Relaxed point defects in BaSc2Te4 (Pnma)

Each is one defect in a periodic cell, named by the atoms that it adds and removes. Nearby atoms may have rearranged, and its site needn't be the most stable one. Unless it was free, the lattice is the bulk crystal's, which may come from another functional.

One interstitial H atom (Ba12HSc24Te48, charge +1), loosely relaxed in r2SCAN+rVV10:
85
Lattice="0 -12.8521 0 -13.3494 0 0 0 0 -15.5946" pbc="T T T"
Te -11.722 -9.64 -15.198
Te -11.72 -5.357 -15.196
Te -11.721 -1.073 -15.198
Te -7.851 -5.353 -14.469
Te -7.846 -9.63 -14.446
Te -7.846 -1.075 -14.446
Sc -1.075 -9.631 -14.106
Sc -1.07 -5.352 -14.098
Sc -1.074 -1.074 -14.106
Sc -5.919 -11.776 -13.903
Sc -5.908 -7.483 -13.927
Sc -5.908 -3.217 -13.928
Te -3.963 -9.635 -13.279
Te -3.955 -5.353 -13.272
Te -3.964 -1.073 -13.278
Ba -10.178 -11.784 -12.942
Ba -10.185 -7.495 -12.934
Ba -10.187 -3.22 -12.935
Te -0.373 -11.778 -12.25
Te -0.375 -7.496 -12.241
Te -0.374 -3.206 -12.241
Te -7.066 -11.781 -11.179
Te -7.043 -7.446 -11.199
Te -7.046 -3.261 -11.2
Ba -3.508 -11.781 -10.499
Ba -3.508 -7.508 -10.484
Ba -3.51 -3.202 -10.483
Te -10.64 -9.644 -10.137
Te -10.641 -5.356 -10.139
Te -10.641 -1.067 -10.137
Sc -12.617 -11.781 -9.554
Sc -12.608 -7.487 -9.527
Sc -12.61 -3.221 -9.526
Sc -7.767 -9.547 -9.414
Sc -7.767 -1.162 -9.414
Sc -7.762 -5.354 -9.298
Te -1.185 -5.353 -8.958
Te -1.182 -9.64 -8.947
Te -1.183 -1.065 -8.946
Te -5.098 -9.681 -8.207
Te -5.052 -5.357 -8.218
Te -5.099 -1.031 -8.207
Te -8.232 -11.779 -7.496
Te -8.308 -7.506 -7.404
Te -8.309 -3.202 -7.404
H -9.965 -11.78 -7.05
Te -12.171 -11.781 -6.668
Te -12.156 -7.486 -6.667
Te -12.155 -3.227 -6.666
Sc -5.608 -7.497 -6.309
Sc -5.609 -3.214 -6.309
Sc -5.449 -11.781 -6.192
Sc -0.738 -9.569 -6.093
Sc -0.747 -5.356 -6.1
Sc -0.736 -1.142 -6.094
Te -2.647 -11.78 -5.463
Te -2.717 -7.492 -5.491
Te -2.718 -3.215 -5.491
Ba -9.84 -9.607 -5.08
Ba -9.834 -5.355 -5.116
Ba -9.839 -1.101 -5.082
Te -6.297 -5.356 -4.453
Te -6.295 -9.642 -4.441
Te -6.294 -1.07 -4.44
Te -12.967 -9.638 -3.377
Te -12.968 -5.36 -3.379
Te -12.966 -1.079 -3.377
Ba -3.155 -9.631 -2.681
Ba -3.159 -5.352 -2.695
Ba -3.154 -1.073 -2.68
Te -9.382 -11.783 -2.343
Te -9.382 -7.498 -2.332
Te -9.382 -3.213 -2.332
Sc -7.422 -9.647 -1.699
Sc -7.422 -5.36 -1.724
Sc -7.421 -1.073 -1.699
Sc -12.275 -11.783 -1.51
Sc -12.274 -7.494 -1.509
Sc -12.275 -3.22 -1.51
Te -5.491 -11.783 -1.165
Te -5.493 -7.498 -1.181
Te -5.492 -3.216 -1.182
Te -1.625 -11.779 -0.422
Te -1.626 -7.49 -0.42
Te -1.625 -3.216 -0.42

One interstitial H atom (Ba12HSc24Te48, charge -1), loosely relaxed in r2SCAN+rVV10:
85
Lattice="0 -12.8521 0 -13.3494 0 0 0 0 -15.5946" pbc="T T T"
Te -11.699 -9.671 -15.165
Te -11.701 -5.329 -15.166
Te -11.698 -1.071 -15.166
Te -7.874 -9.637 -14.494
Te -7.874 -5.35 -14.497
Te -7.803 -1.067 -14.514
Sc -1.066 -9.64 -14.108
Sc -1.065 -5.351 -14.108
Sc -1.065 -1.069 -14.095
Sc -5.916 -11.759 -13.946
Sc -5.948 -7.49 -13.923
Sc -5.914 -3.224 -13.942
Te -3.953 -9.622 -13.322
Te -3.952 -5.367 -13.318
Te -3.957 -1.069 -13.293
Ba -10.199 -7.501 -12.917
Ba -10.092 -11.899 -12.77
Ba -10.09 -3.092 -12.773
Te -0.37 -11.773 -12.244
Te -0.389 -7.494 -12.242
Te -0.374 -3.215 -12.242
H -8.663 -1.068 -11.523
Te -6.946 -11.61 -11.228
Te -7.081 -7.495 -11.198
Te -6.938 -3.373 -11.219
Ba -3.505 -11.773 -10.503
Ba -3.546 -7.498 -10.522
Ba -3.505 -3.222 -10.502
Te -10.671 -9.642 -10.122
Te -10.673 -5.355 -10.124
Te -10.877 -1.072 -9.892
Sc -7.955 -1.064 -9.745
Sc -12.7 -11.754 -9.48
Sc -12.614 -7.497 -9.514
Sc -12.699 -3.239 -9.482
Sc -7.763 -9.627 -9.309
Sc -7.766 -5.366 -9.31
Te -1.229 -9.6 -8.933
Te -1.228 -5.391 -8.935
Te -1.262 -1.071 -8.924
Te -5.19 -1.074 -8.363
Te -5.053 -9.625 -8.221
Te -5.057 -5.372 -8.224
Te -8.344 -11.807 -7.504
Te -8.34 -3.181 -7.509
Te -8.316 -7.496 -7.398
Te -12.226 -11.771 -6.626
Te -12.196 -7.497 -6.647
Te -12.227 -3.225 -6.629
Sc -5.657 -11.816 -6.395
Sc -5.657 -3.179 -6.395
Sc -5.621 -7.498 -6.305
Sc -0.776 -9.638 -6.074
Sc -0.777 -5.356 -6.073
Sc -0.793 -1.072 -6.079
Te -2.758 -11.78 -5.49
Te -2.735 -7.496 -5.456
Te -2.758 -3.211 -5.49
Ba -9.846 -9.66 -5.176
Ba -9.845 -5.331 -5.177
Ba -9.846 -1.07 -5.203
Te -6.309 -9.669 -4.482
Te -6.31 -5.328 -4.484
Te -6.306 -1.072 -4.49
Te -12.969 -9.641 -3.355
Te -12.974 -5.36 -3.354
Te -12.97 -1.075 -3.365
Ba -3.173 -9.635 -2.696
Ba -3.172 -5.353 -2.698
Ba -3.178 -1.068 -2.707
Te -9.393 -11.789 -2.379
Te -9.394 -7.5 -2.387
Te -9.393 -3.206 -2.383
Sc -7.434 -9.644 -1.756
Sc -7.437 -5.359 -1.76
Sc -7.423 -1.076 -1.768
Sc -12.265 -11.787 -1.495
Sc -12.257 -7.5 -1.484
Sc -12.265 -3.209 -1.494
Te -5.497 -11.777 -1.211
Te -5.508 -7.497 -1.192
Te -5.498 -3.222 -1.211
Te -1.629 -11.785 -0.427
Te -1.617 -7.495 -0.429
Te -1.629 -3.206 -0.426
